Relaxed structures from a DFT study of an adlayer of CH3CH(CH3)O on Si/Ti-terminated Ti5Si3(0001)

They can include metastable forms and reference structures, such as a clean host or a free molecule. Learned potentials proposed many of the starting structures, and made any amorphous part.

A slab (C9H21O3Si36Ti54, net moment 1.3 μB), relaxed in rev-vdW-DF2 with the first 48 atoms held:
123
Lattice="12.894 0 0 -6.447 11.1665 0 0 0 27.5" pbc="T T F"
Si 6.447 0.807 6
Si 2.525 1.458 6
Si 10.369 1.458 6
Ti 0 1.858 6
Ti 4.838 2.793 6
Ti 8.056 2.793 6
Si 0 4.529 6
Si 3.922 5.18 6
Si 8.972 5.18 6
Ti 6.447 5.58 6
Ti -1.609 6.515 6
Ti 1.609 6.515 6
Si 6.447 8.251 6
Si -2.525 8.902 6
Si 2.525 8.902 6
Ti 0 9.303 6
Ti -4.838 10.237 6
Ti 4.838 10.237 6
Ti 4.298 0 7.276
Ti 8.596 0 7.276
Ti -2.149 3.722 7.276
Ti 2.149 3.722 7.276
Ti -4.298 7.444 7.276
Ti 4.298 7.444 7.276
Ti 1.609 0.929 8.552
Ti 11.285 0.929 8.552
Ti 6.447 1.864 8.552
Si 3.922 2.264 8.552
Si 8.972 2.264 8.552
Si 0 2.915 8.552
Ti 4.838 4.651 8.552
Ti 8.056 4.651 8.552
Ti 0 5.586 8.552
Si -2.525 5.987 8.552
Si 2.525 5.987 8.552
Si 6.447 6.637 8.552
Ti -1.609 8.373 8.552
Ti 1.609 8.373 8.552
Ti 6.447 9.308 8.552
Si -3.922 9.709 8.552
Si 3.922 9.709 8.552
Si 0 10.36 8.552
Ti 4.298 0 9.829
Ti 8.596 0 9.829
Ti -2.149 3.722 9.829
Ti 2.149 3.722 9.829
Ti -4.298 7.444 9.829
Ti 4.298 7.444 9.829
Si 6.447 0.766 11.129
Si 2.555 1.476 11.126
Si 10.337 1.477 11.128
Ti -0.001 1.824 11.07
Ti 4.866 2.808 11.072
Ti 8.027 2.808 11.07
Si 0 4.489 11.129
Si 3.89 5.199 11.128
Si 9.002 5.198 11.126
Ti 6.447 5.546 11.07
Ti -1.581 6.53 11.072
Ti 1.58 6.53 11.07
Si 6.447 8.211 11.129
Si -2.557 8.921 11.128
Si 2.555 8.92 11.126
Ti 0 9.268 11.07
Ti -4.867 10.252 11.071
Ti 4.866 10.252 11.072
Ti 4.294 0.003 12.509
Ti 8.601 0 12.509
Ti 2.154 3.722 12.509
Ti 10.741 3.726 12.509
Ti -4.293 7.445 12.509
Ti 4.294 7.448 12.509
Ti 1.542 0.897 13.508
Ti 11.355 0.896 13.508
Ti 6.447 1.974 13.491
Ti 4.908 4.618 13.508
Ti 7.989 4.619 13.508
Ti 0.001 5.697 13.49
Ti -1.539 8.34 13.508
Ti 1.542 8.341 13.508
Ti 6.447 9.419 13.491
Si 3.865 2.231 13.586
Si 9.031 2.229 13.58
Si 0 3.002 13.569
Si -2.582 5.953 13.586
Si 2.585 5.952 13.58
Si 6.447 6.724 13.569
Si -3.862 9.674 13.581
Si 3.865 9.675 13.586
Si 0 10.447 13.569
O 0.002 0.018 14.635
O 6.45 3.74 14.635
O 0.003 7.462 14.635
C 6.447 3.706 16.095
C 0.004 7.425 16.094
C 6.449 11.152 16.095
H 2.166 0.137 16.186
H 10.733 0.171 16.185
H 8.612 3.849 16.19
H 4.285 3.9 16.182
H -2.158 7.608 16.187
H 2.169 7.579 16.184
H 1.294 1.71 16.301
H 11.63 1.73 16.302
H 7.746 5.425 16.305
H 5.188 5.456 16.302
H -1.263 9.168 16.307
H 1.295 9.151 16.305
H 6.433 2.636 16.386
H -0.003 6.355 16.384
H 6.44 10.082 16.387
C 1.277 0.646 16.596
C 11.631 0.666 16.596
C 5.184 4.391 16.595
C 7.724 4.361 16.599
C -1.261 8.103 16.599
C 1.279 8.086 16.596
H 1.336 0.596 17.694
H 11.57 0.616 17.694
H 5.121 4.34 17.693
H 7.781 4.31 17.697
H -1.32 8.05 17.697
H 1.339 8.033 17.694

A slab (C9H21O3Si36Ti54, net moment 1.3 μB), relaxed in rev-vdW-DF2 with the first 48 atoms held:
123
Lattice="12.894 0 0 -6.447 11.1665 0 0 0 27.5" pbc="T T F"
Si 6.447 0.807 6
Si 2.525 1.458 6
Si 10.369 1.458 6
Ti 0 1.858 6
Ti 4.838 2.793 6
Ti 8.056 2.793 6
Si 0 4.529 6
Si 3.922 5.18 6
Si 8.972 5.18 6
Ti 6.447 5.58 6
Ti -1.609 6.515 6
Ti 1.609 6.515 6
Si 6.447 8.251 6
Si -2.525 8.902 6
Si 2.525 8.902 6
Ti 0 9.303 6
Ti -4.838 10.237 6
Ti 4.838 10.237 6
Ti 4.298 0 7.276
Ti 8.596 0 7.276
Ti -2.149 3.722 7.276
Ti 2.149 3.722 7.276
Ti -4.298 7.444 7.276
Ti 4.298 7.444 7.276
Ti 1.609 0.929 8.552
Ti 11.285 0.929 8.552
Ti 6.447 1.864 8.552
Si 3.922 2.264 8.552
Si 8.972 2.264 8.552
Si 0 2.915 8.552
Ti 4.838 4.651 8.552
Ti 8.056 4.651 8.552
Ti 0 5.586 8.552
Si -2.525 5.987 8.552
Si 2.525 5.987 8.552
Si 6.447 6.637 8.552
Ti -1.609 8.373 8.552
Ti 1.609 8.373 8.552
Ti 6.447 9.308 8.552
Si -3.922 9.709 8.552
Si 3.922 9.709 8.552
Si 0 10.36 8.552
Ti 4.298 0 9.829
Ti 8.596 0 9.829
Ti -2.149 3.722 9.829
Ti 2.149 3.722 9.829
Ti -4.298 7.444 9.829
Ti 4.298 7.444 9.829
Si 6.445 0.771 11.123
Si 2.557 1.475 11.123
Si 10.337 1.477 11.129
Ti 0.001 1.827 11.072
Ti 4.864 2.809 11.072
Ti 8.028 2.808 11.071
Si 0 4.494 11.127
Si 3.885 5.199 11.132
Si 9.002 5.197 11.127
Ti 6.445 5.544 11.069
Ti -1.583 6.532 11.072
Ti 1.578 6.535 11.068
Si 6.449 8.211 11.131
Si -2.557 8.922 11.125
Si 2.559 8.924 11.131
Ti 0 9.272 11.072
Ti -4.865 10.253 11.071
Ti 4.87 10.255 11.069
Ti 4.299 0.001 12.51
Ti 8.591 0.005 12.509
Ti -2.148 3.724 12.51
Ti 2.145 3.715 12.509
Ti -4.291 7.444 12.509
Ti 4.299 7.446 12.507
Ti 1.521 0.875 13.491
Ti 11.353 0.889 13.508
Ti 6.444 1.968 13.491
Ti 4.907 4.609 13.506
Ti 7.989 4.614 13.509
Ti 0.001 5.664 13.509
Ti -1.516 8.323 13.491
Ti 1.54 8.336 13.507
Ti 6.449 9.388 13.507
Si 3.857 2.225 13.586
Si 9.033 2.23 13.581
Si 0 2.984 13.585
Si 2.59 5.946 13.562
Si -2.584 5.952 13.585
Si 6.45 6.713 13.566
Si -3.853 9.672 13.582
Si 3.856 9.674 13.566
Si -0.002 10.436 13.585
O 6.447 3.733 14.635
O 0.012 7.439 14.635
O 6.439 11.16 14.635
C 6.442 3.717 16.095
C 0.003 7.455 16.095
C -6.439 11.165 16.095
H 11.686 1.795 16.187
H 4.281 3.911 16.173
H 8.606 3.866 16.189
H -0.954 5.509 16.197
H 1.255 9.229 16.165
H 7.375 9.2 16.176
H 10.76 0.252 16.286
H 7.738 5.442 16.285
H 0.846 5.47 16.29
H 5.182 5.469 16.278
H 2.151 7.667 16.273
H 5.575 9.196 16.28
H 0.936 0.524 16.399
H 6.43 2.652 16.4
H -0.912 8.002 16.4
C 11.687 0.768 16.592
C 5.177 4.408 16.583
C 7.718 4.381 16.592
C -0.061 6.021 16.597
C 1.236 8.205 16.578
C 6.495 9.725 16.585
H 11.692 0.837 17.69
H 7.774 4.344 17.69
H 5.111 4.369 17.681
H -0.12 5.995 17.695
H 1.238 8.286 17.676
H 6.561 9.689 17.683

A slab (C9H21O3Si36Ti54, net moment 1.3 μB), relaxed in rev-vdW-DF2 with the first 48 atoms held:
123
Lattice="12.894 0 0 -6.447 11.1665 0 0 0 27.5" pbc="T T F"
Si 6.447 0.807 6
Si 2.525 1.458 6
Si 10.369 1.458 6
Ti 0 1.858 6
Ti 4.838 2.793 6
Ti 8.056 2.793 6
Si 0 4.529 6
Si 3.922 5.18 6
Si 8.972 5.18 6
Ti 6.447 5.58 6
Ti -1.609 6.515 6
Ti 1.609 6.515 6
Si 6.447 8.251 6
Si -2.525 8.902 6
Si 2.525 8.902 6
Ti 0 9.303 6
Ti -4.838 10.237 6
Ti 4.838 10.237 6
Ti 4.298 0 7.276
Ti 8.596 0 7.276
Ti -2.149 3.722 7.276
Ti 2.149 3.722 7.276
Ti -4.298 7.444 7.276
Ti 4.298 7.444 7.276
Ti 1.609 0.929 8.552
Ti 11.285 0.929 8.552
Ti 6.447 1.864 8.552
Si 3.922 2.264 8.552
Si 8.972 2.264 8.552
Si 0 2.915 8.552
Ti 4.838 4.651 8.552
Ti 8.056 4.651 8.552
Ti 0 5.586 8.552
Si -2.525 5.987 8.552
Si 2.525 5.987 8.552
Si 6.447 6.637 8.552
Ti -1.609 8.373 8.552
Ti 1.609 8.373 8.552
Ti 6.447 9.308 8.552
Si -3.922 9.709 8.552
Si 3.922 9.709 8.552
Si 0 10.36 8.552
Ti 4.298 0 9.829
Ti 8.596 0 9.829
Ti -2.149 3.722 9.829
Ti 2.149 3.722 9.829
Ti -4.298 7.444 9.829
Ti 4.298 7.444 9.829
Si 6.446 0.766 11.131
Si 2.56 1.479 11.128
Si 10.338 1.478 11.128
Ti 0.002 1.827 11.072
Ti 4.869 2.81 11.07
Ti 8.027 2.808 11.07
Si -0.001 4.492 11.123
Si 3.889 5.198 11.128
Si 9.003 5.198 11.124
Ti 6.447 5.549 11.072
Ti -1.583 6.53 11.072
Ti 1.581 6.532 11.07
Si 6.448 8.216 11.127
Si -2.558 8.92 11.128
Si 2.559 8.921 11.132
Ti 0 9.266 11.07
Ti -4.865 10.256 11.07
Ti 4.868 10.256 11.07
Ti 8.598 0.003 12.509
Ti -2.149 3.725 12.509
Ti 2.144 3.725 12.509
Ti 4.302 7.441 12.509
Ti 8.595 7.441 12.51
Ti -2.152 11.163 12.509
Ti 1.515 0.878 13.489
Ti 11.354 0.891 13.508
Ti 6.443 1.943 13.507
Ti 4.904 4.609 13.508
Ti 7.965 4.598 13.49
Ti -0.004 5.689 13.49
Ti -1.543 8.331 13.508
Ti 1.539 8.333 13.508
Ti 6.446 9.386 13.509
Si 3.849 2.224 13.57
Si 9.034 2.232 13.58
Si 0 2.992 13.585
Si -2.591 5.947 13.586
Si 2.585 5.95 13.58
Si 6.449 6.706 13.585
Si -3.862 9.673 13.58
Si 3.857 9.67 13.57
Si 0 10.434 13.57
O 6.436 3.715 14.634
O -0.001 7.453 14.635
O 6.437 11.161 14.635
C 0.018 0.011 16.094
C 6.476 3.735 16.093
C -0.001 7.416 16.094
H 7.41 1.777 16.18
H 11.676 1.794 16.184
H 5.252 5.526 16.188
H -2.163 7.59 16.186
H 2.163 7.578 16.184
H 7.407 9.222 16.183
H 10.77 0.241 16.304
H 5.612 1.762 16.314
H 4.336 3.979 16.318
H 1.283 9.147 16.306
H -1.274 9.153 16.309
H 5.609 9.2 16.302
H 0.943 0.549 16.387
H 7.405 4.27 16.377
H -0.004 6.345 16.384
C 11.693 0.77 16.596
C 6.533 2.301 16.598
C 5.265 4.503 16.603
C -1.269 8.088 16.599
C 1.272 8.081 16.597
C 6.525 9.742 16.595
H 11.708 0.849 17.694
H 6.617 2.277 17.695
H 5.289 4.583 17.7
H -1.328 8.033 17.696
H 1.332 8.027 17.695
H 6.6 9.715 17.693

A slab (C12H28O4Si36Ti54, net moment 1.2 μB), relaxed in rev-vdW-DF2 with the first 48 atoms held:
134
Lattice="12.894 0 0 -6.447 11.1665 0 0 0 27.5" pbc="T T F"
Si 6.447 0.807 6
Si 2.525 1.458 6
Si 10.369 1.458 6
Ti 0 1.858 6
Ti 4.838 2.793 6
Ti 8.056 2.793 6
Si 0 4.529 6
Si 3.922 5.18 6
Si 8.972 5.18 6
Ti 6.447 5.58 6
Ti -1.609 6.515 6
Ti 1.609 6.515 6
Si 6.447 8.251 6
Si -2.525 8.902 6
Si 2.525 8.902 6
Ti 0 9.303 6
Ti -4.838 10.237 6
Ti 4.838 10.237 6
Ti 4.298 0 7.276
Ti 8.596 0 7.276
Ti -2.149 3.722 7.276
Ti 2.149 3.722 7.276
Ti -4.298 7.444 7.276
Ti 4.298 7.444 7.276
Ti 1.609 0.929 8.552
Ti 11.285 0.929 8.552
Ti 6.447 1.864 8.552
Si 3.922 2.264 8.552
Si 8.972 2.264 8.552
Si 0 2.915 8.552
Ti 4.838 4.651 8.552
Ti 8.056 4.651 8.552
Ti 0 5.586 8.552
Si -2.525 5.987 8.552
Si 2.525 5.987 8.552
Si 6.447 6.637 8.552
Ti -1.609 8.373 8.552
Ti 1.609 8.373 8.552
Ti 6.447 9.308 8.552
Si -3.922 9.709 8.552
Si 3.922 9.709 8.552
Si 0 10.36 8.552
Ti 4.298 0 9.829
Ti 8.596 0 9.829
Ti -2.149 3.722 9.829
Ti 2.149 3.722 9.829
Ti -4.298 7.444 9.829
Ti 4.298 7.444 9.829
Ti -0.001 1.817 11.033
Ti -0.002 9.262 11.043
Si 6.448 0.752 11.147
Si 2.543 1.466 11.107
Si 10.35 1.467 11.105
Ti 4.862 2.797 11.082
Ti 8.034 2.796 11.084
Si 3.889 5.193 11.124
Si 9.005 5.191 11.122
Ti 6.448 5.531 11.075
Ti -1.586 6.532 11.081
Ti 1.584 6.533 11.078
Si 6.447 8.196 11.135
Si -2.564 8.923 11.126
Si 2.559 8.923 11.123
Ti -4.877 10.242 11.063
Ti 4.873 10.242 11.066
Si -0.001 4.484 11.22
Ti 4.269 0.016 12.498
Ti 8.627 0.015 12.501
Ti 2.178 3.698 12.502
Ti 10.716 3.696 12.507
Ti 4.287 7.424 12.509
Ti 8.604 7.417 12.51
Ti 1.543 0.864 13.497
Ti 11.374 0.855 13.484
Ti 6.446 1.987 13.487
Si 0.002 2.923 13.461
Ti 4.88 4.614 13.527
Ti 8.001 4.611 13.521
Ti -1.521 8.33 13.492
Ti 1.524 8.334 13.493
Ti 6.448 9.367 13.507
Si -3.854 9.648 13.547
Si 0 10.476 13.47
Si 3.867 2.223 13.624
Si 9.033 2.22 13.632
Si -2.557 5.946 13.581
Si 2.552 5.95 13.573
Si 6.445 6.705 13.569
Si 3.857 9.656 13.562
Ti -0.003 5.599 13.961
O 6.442 3.752 14.636
O 6.455 11.139 14.635
O 0.003 7.615 14.718
O -0.044 5.01 15.679
H 4.192 4.097 15.998
H 1.29 9.683 16.047
H 1.496 1.608 16.078
C 6.321 3.67 16.088
H -1.32 9.636 16.058
C -6.401 11.153 16.093
H -0.339 3.079 16.248
C 0.014 7.913 16.157
H -2.15 8.044 16.226
H 2.175 8.117 16.176
H 5.358 9.306 16.247
H -4.239 11.13 16.248
H 6.164 2.599 16.332
H 5.24 5.54 16.289
H 7.147 9.096 16.265
H 12.094 0.62 16.427
H 8.464 3.563 16.36
C 1.362 0.61 16.535
C 5.098 4.469 16.514
H 7.78 5.223 16.461
C -1.27 8.639 16.529
C 1.281 8.68 16.505
H 0.037 6.928 16.644
C 6.309 9.732 16.606
C -0.232 4.085 16.716
C 7.612 4.162 16.718
H -2.352 4.467 16.732
H 1.9 3.871 17.034
C -1.526 4.408 17.455
H 1.384 0.748 17.626
C 0.996 4.089 17.622
H 4.918 4.364 17.595
H -1.326 8.775 17.621
H 1.36 8.803 17.597
H 6.301 9.714 17.706
H 7.567 4.079 17.814
H -1.447 5.378 17.973
H 1.119 5.078 18.092
H -1.758 3.631 18.2
H 0.9 3.335 18.419

A slab (C12H28O4Si36Ti54, net moment 1.2 μB), relaxed in rev-vdW-DF2 with the first 48 atoms held:
134
Lattice="12.894 0 0 -6.447 11.1665 0 0 0 27.5" pbc="T T F"
Si 6.447 0.807 6
Si 2.525 1.458 6
Si 10.369 1.458 6
Ti 0 1.858 6
Ti 4.838 2.793 6
Ti 8.056 2.793 6
Si 0 4.529 6
Si 3.922 5.18 6
Si 8.972 5.18 6
Ti 6.447 5.58 6
Ti -1.609 6.515 6
Ti 1.609 6.515 6
Si 6.447 8.251 6
Si -2.525 8.902 6
Si 2.525 8.902 6
Ti 0 9.303 6
Ti -4.838 10.237 6
Ti 4.838 10.237 6
Ti 4.298 0 7.276
Ti 8.596 0 7.276
Ti -2.149 3.722 7.276
Ti 2.149 3.722 7.276
Ti -4.298 7.444 7.276
Ti 4.298 7.444 7.276
Ti 1.609 0.929 8.552
Ti 11.285 0.929 8.552
Ti 6.447 1.864 8.552
Si 3.922 2.264 8.552
Si 8.972 2.264 8.552
Si 0 2.915 8.552
Ti 4.838 4.651 8.552
Ti 8.056 4.651 8.552
Ti 0 5.586 8.552
Si -2.525 5.987 8.552
Si 2.525 5.987 8.552
Si 6.447 6.637 8.552
Ti -1.609 8.373 8.552
Ti 1.609 8.373 8.552
Ti 6.447 9.308 8.552
Si -3.922 9.709 8.552
Si 3.922 9.709 8.552
Si 0 10.36 8.552
Ti 4.298 0 9.829
Ti 8.596 0 9.829
Ti -2.149 3.722 9.829
Ti 2.149 3.722 9.829
Ti -4.298 7.444 9.829
Ti 4.298 7.444 9.829
Ti -0.001 1.817 11.034
Ti -0.002 9.261 11.043
Si 6.448 0.752 11.146
Si 2.543 1.466 11.108
Si 10.35 1.467 11.106
Ti 4.863 2.797 11.082
Ti 8.034 2.796 11.083
Si 3.889 5.192 11.124
Si 9.006 5.191 11.122
Ti 6.448 5.53 11.075
Ti -1.586 6.532 11.081
Ti 1.584 6.533 11.079
Si 6.446 8.196 11.135
Si -2.565 8.923 11.126
Si 2.56 8.922 11.123
Ti -4.877 10.242 11.062
Ti 4.873 10.242 11.066
Si 0 4.485 11.22
Ti 4.27 0.015 12.498
Ti 8.627 0.014 12.5
Ti 2.178 3.698 12.503
Ti 10.717 3.697 12.507
Ti 4.287 7.423 12.509
Ti 8.603 7.416 12.509
Ti 1.544 0.864 13.497
Ti 11.374 0.854 13.484
Ti 6.447 1.988 13.486
Si 0.003 2.923 13.463
Ti 4.88 4.613 13.527
Ti 8.003 4.611 13.52
Ti -1.521 8.33 13.492
Ti 1.525 8.333 13.493
Ti 6.448 9.366 13.506
Si -3.853 9.647 13.545
Si 0.001 10.476 13.469
Si 3.868 2.223 13.623
Si 9.034 2.219 13.63
Si -2.557 5.947 13.581
Si 2.551 5.949 13.575
Si 6.445 6.704 13.57
Si 3.858 9.655 13.562
Ti -0.004 5.6 13.964
O 6.444 3.752 14.635
O 6.456 11.138 14.634
O 0.002 7.617 14.719
O -0.044 5.013 15.683
H 4.202 4.058 16.018
H 1.313 9.672 16.04
H 1.499 1.605 16.077
C 6.337 3.664 16.087
H -1.297 9.658 16.057
C -6.394 11.147 16.093
C 0.016 7.919 16.157
H -2.148 8.078 16.222
H 2.178 8.097 16.179
H 5.368 9.298 16.247
H -4.232 11.127 16.238
H 6.2 2.59 16.33
H -0.344 3.085 16.262
H 8.485 3.591 16.339
H 5.229 5.516 16.303
H 7.157 9.09 16.255
H 12.101 0.612 16.431
C 1.369 0.605 16.531
C 5.106 4.442 16.527
H 7.774 5.24 16.456
C -1.26 8.661 16.527
C 1.291 8.671 16.503
H 0.026 6.935 16.646
C 6.32 9.724 16.602
C -0.219 4.091 16.725
C 7.626 4.175 16.708
H -2.335 4.495 16.791
H 1.917 3.859 16.998
C -1.493 4.427 17.493
H 1.396 0.74 17.623
C 1.029 4.087 17.605
H 4.938 4.332 17.61
H -1.316 8.796 17.619
H 1.37 8.8 17.594
H 6.318 9.704 17.703
H 7.593 4.084 17.804
H -1.391 5.394 18.012
H 1.17 5.077 18.066
H -1.715 3.651 18.243
H 0.943 3.338 18.407

A slab (C12H28O4Si36Ti54, net moment 1.3 μB), relaxed in rev-vdW-DF2 with the first 48 atoms held:
134
Lattice="12.894 0 0 -6.447 11.1665 0 0 0 27.5" pbc="T T F"
Si 6.447 0.807 6
Si 2.525 1.458 6
Si 10.369 1.458 6
Ti 0 1.858 6
Ti 4.838 2.793 6
Ti 8.056 2.793 6
Si 0 4.529 6
Si 3.922 5.18 6
Si 8.972 5.18 6
Ti 6.447 5.58 6
Ti -1.609 6.515 6
Ti 1.609 6.515 6
Si 6.447 8.251 6
Si -2.525 8.902 6
Si 2.525 8.902 6
Ti 0 9.303 6
Ti -4.838 10.237 6
Ti 4.838 10.237 6
Ti 4.298 0 7.276
Ti 8.596 0 7.276
Ti -2.149 3.722 7.276
Ti 2.149 3.722 7.276
Ti -4.298 7.444 7.276
Ti 4.298 7.444 7.276
Ti 1.609 0.929 8.552
Ti 11.285 0.929 8.552
Ti 6.447 1.864 8.552
Si 3.922 2.264 8.552
Si 8.972 2.264 8.552
Si 0 2.915 8.552
Ti 4.838 4.651 8.552
Ti 8.056 4.651 8.552
Ti 0 5.586 8.552
Si -2.525 5.987 8.552
Si 2.525 5.987 8.552
Si 6.447 6.637 8.552
Ti -1.609 8.373 8.552
Ti 1.609 8.373 8.552
Ti 6.447 9.308 8.552
Si -3.922 9.709 8.552
Si 3.922 9.709 8.552
Si 0 10.36 8.552
Ti 4.298 0 9.829
Ti 8.596 0 9.829
Ti -2.149 3.722 9.829
Ti 2.149 3.722 9.829
Ti -4.298 7.444 9.829
Ti 4.298 7.444 9.829
Ti -0.001 1.819 11.042
Ti 6.445 5.531 11.022
Si 6.447 0.751 11.137
Si 2.559 1.478 11.124
Si 10.333 1.479 11.126
Ti 4.875 2.796 11.062
Ti 8.017 2.795 11.06
Si -0.001 4.476 11.148
Si 3.903 5.186 11.101
Si 8.988 5.184 11.096
Ti -1.588 6.518 11.092
Ti 1.586 6.518 11.087
Si -2.559 8.915 11.128
Si 2.558 8.915 11.124
Ti 0 9.253 11.075
Ti -4.863 10.252 11.078
Ti 4.863 10.252 11.079
Si 6.447 8.196 11.237
Ti 2.177 3.738 12.502
Ti 10.713 3.744 12.503
Ti -4.255 7.404 12.505
Ti 4.256 7.409 12.505
Ti -2.158 11.148 12.508
Ti 2.157 11.147 12.508
Si 6.447 6.653 13.42
Ti 1.523 0.882 13.493
Ti 11.372 0.882 13.493
Ti 6.445 1.967 13.493
Si -0.002 3.025 13.47
Ti 4.897 4.581 13.498
Ti 7.998 4.58 13.497
Ti -0.001 5.704 13.496
Ti -1.557 8.341 13.528
Ti 1.555 8.342 13.519
Si 3.863 2.211 13.555
Si 9.031 2.209 13.552
Si 2.578 5.937 13.645
Si -3.891 9.665 13.569
Si 3.888 9.667 13.572
Si 0 10.439 13.57
Si -2.576 5.94 13.66
Ti 6.444 9.312 13.955
O 0.005 7.479 14.634
O 0.002 0.154 14.714
O 6.447 3.78 14.663
O 6.418 8.702 15.669
H 6.412 2.088 15.877
H 1.292 2.214 16.043
C 6.435 3.208 15.997
H 11.58 2.175 16.058
H 4.276 3.383 16.149
H 6.1 6.746 16.135
C -0.037 7.432 16.093
H -2.183 7.752 16.101
C 0.014 0.447 16.155
H 2.176 0.647 16.174
H 10.743 0.586 16.22
H 8.598 3.284 16.163
H 2.125 7.452 16.249
H -1.197 9.25 16.302
H -0.12 6.361 16.372
H 1.35 9.074 16.355
C 1.283 1.211 16.502
C 11.626 1.177 16.526
H 8.467 7.279 16.555
C 1.258 8.01 16.64
C -1.275 8.18 16.562
H 6.48 10.627 16.639
C 5.176 3.643 16.73
C 7.708 3.595 16.733
C 6.351 7.702 16.652
H 5.197 4.731 16.898
H 7.736 4.685 16.881
H 4.292 8.189 17.094
C 7.718 7.557 17.312
H 1.362 1.336 17.594
H 11.568 1.311 17.618
C 5.234 8.029 17.638
H 5.111 3.141 17.708
H 7.742 3.108 17.72
H 1.279 7.949 17.738
H -1.393 8.098 17.654
H -4.872 8.513 17.769
H 7.699 6.786 18.099
H 5.471 8.945 18.204
H 5.093 7.206 18.357

A slab (C12H28O4Si36Ti54, net moment 1.2 μB), relaxed in rev-vdW-DF2 with the first 48 atoms held:
134
Lattice="12.894 0 0 -6.447 11.1665 0 0 0 27.5" pbc="T T F"
Si 6.447 0.807 6
Si 2.525 1.458 6
Si 10.369 1.458 6
Ti 0 1.858 6
Ti 4.838 2.793 6
Ti 8.056 2.793 6
Si 0 4.529 6
Si 3.922 5.18 6
Si 8.972 5.18 6
Ti 6.447 5.58 6
Ti -1.609 6.515 6
Ti 1.609 6.515 6
Si 6.447 8.251 6
Si -2.525 8.902 6
Si 2.525 8.902 6
Ti 0 9.303 6
Ti -4.838 10.237 6
Ti 4.838 10.237 6
Ti 4.298 0 7.276
Ti 8.596 0 7.276
Ti -2.149 3.722 7.276
Ti 2.149 3.722 7.276
Ti -4.298 7.444 7.276
Ti 4.298 7.444 7.276
Ti 1.609 0.929 8.552
Ti 11.285 0.929 8.552
Ti 6.447 1.864 8.552
Si 3.922 2.264 8.552
Si 8.972 2.264 8.552
Si 0 2.915 8.552
Ti 4.838 4.651 8.552
Ti 8.056 4.651 8.552
Ti 0 5.586 8.552
Si -2.525 5.987 8.552
Si 2.525 5.987 8.552
Si 6.447 6.637 8.552
Ti -1.609 8.373 8.552
Ti 1.609 8.373 8.552
Ti 6.447 9.308 8.552
Si -3.922 9.709 8.552
Si 3.922 9.709 8.552
Si 0 10.36 8.552
Ti 4.298 0 9.829
Ti 8.596 0 9.829
Ti -2.149 3.722 9.829
Ti 2.149 3.722 9.829
Ti -4.298 7.444 9.829
Ti 4.298 7.444 9.829
Ti 4.874 2.813 11.044
Ti -1.573 6.54 11.029
Si 6.45 0.764 11.124
Si 2.57 1.487 11.149
Si 10.338 1.483 11.123
Ti 0.006 1.84 11.086
Ti 8.028 2.808 11.072
Si 0.002 4.512 11.101
Si 3.888 5.201 11.126
Ti 6.445 5.553 11.086
Ti 1.589 6.543 11.065
Si 6.451 8.221 11.12
Si -2.549 8.918 11.117
Si 2.569 8.926 11.132
Ti 0.011 9.268 11.066
Ti -4.858 10.261 11.078
Ti 4.876 10.263 11.076
Si 9.013 5.203 11.221
Ti 8.616 0.011 12.508
Ti -2.105 3.712 12.5
Ti 2.117 3.742 12.502
Ti 4.326 7.448 12.512
Ti -4.303 7.476 12.504
Ti -2.141 11.144 12.499
Ti 1.528 0.884 13.507
Ti 11.371 0.889 13.501
Ti 6.449 1.967 13.492
Si 3.829 2.216 13.474
Ti 4.919 4.601 13.498
Ti 0.02 5.701 13.481
Si -2.533 5.987 13.451
Ti -1.518 8.349 13.497
Ti 1.559 8.347 13.509
Ti 6.456 9.368 13.527
Si 9.03 2.25 13.556
Si 0.004 2.991 13.639
Si 2.605 5.958 13.56
Si 6.466 6.679 13.597
Si -3.852 9.679 13.599
Si 3.871 9.677 13.582
Si 0.02 10.45 13.554
Ti 8.065 4.629 13.966
O 0.018 7.461 14.634
O 6.447 11.153 14.637
O 6.311 3.642 14.721
O 8.652 4.819 15.679
H 3.874 3.706 16.047
H 5.241 1.489 16.067
C -0.014 7.486 16.093
H -2.156 7.87 16.088
C 6.404 11.165 16.097
H 7.032 1.58 16.243
H 1.176 1.792 16.211
C 6.047 3.512 16.161
H 4.769 5.267 16.165
H -2.391 5.507 16.174
H 2.153 7.476 16.244
H 5.474 9.203 16.171
H -1.125 9.34 16.237
H 2.095 0.246 16.333
H 1.403 9.114 16.265
H 7.272 9.191 16.3
H 11.919 0.528 16.383
H 10.489 3.046 16.356
H -0.114 6.433 16.426
C 6.072 2.039 16.541
C 4.741 4.214 16.502
C -1.233 8.283 16.535
C 1.164 0.766 16.618
H 6.884 4.034 16.646
C 1.295 8.068 16.605
C 6.351 9.727 16.591
C 9.636 5.006 16.664
C 10.109 3.654 17.19
H 8.721 6.858 17.319
H 5.977 1.926 17.632
H 4.595 4.228 17.594
H -1.354 8.242 17.628
H 1.133 0.837 17.716
H 9.276 3.114 17.67
H 1.317 8.068 17.705
H 6.27 9.693 17.688
C 9.085 5.917 17.758
H -1.979 3.786 17.929
H 8.244 5.428 18.275
H -3.033 6.149 18.503
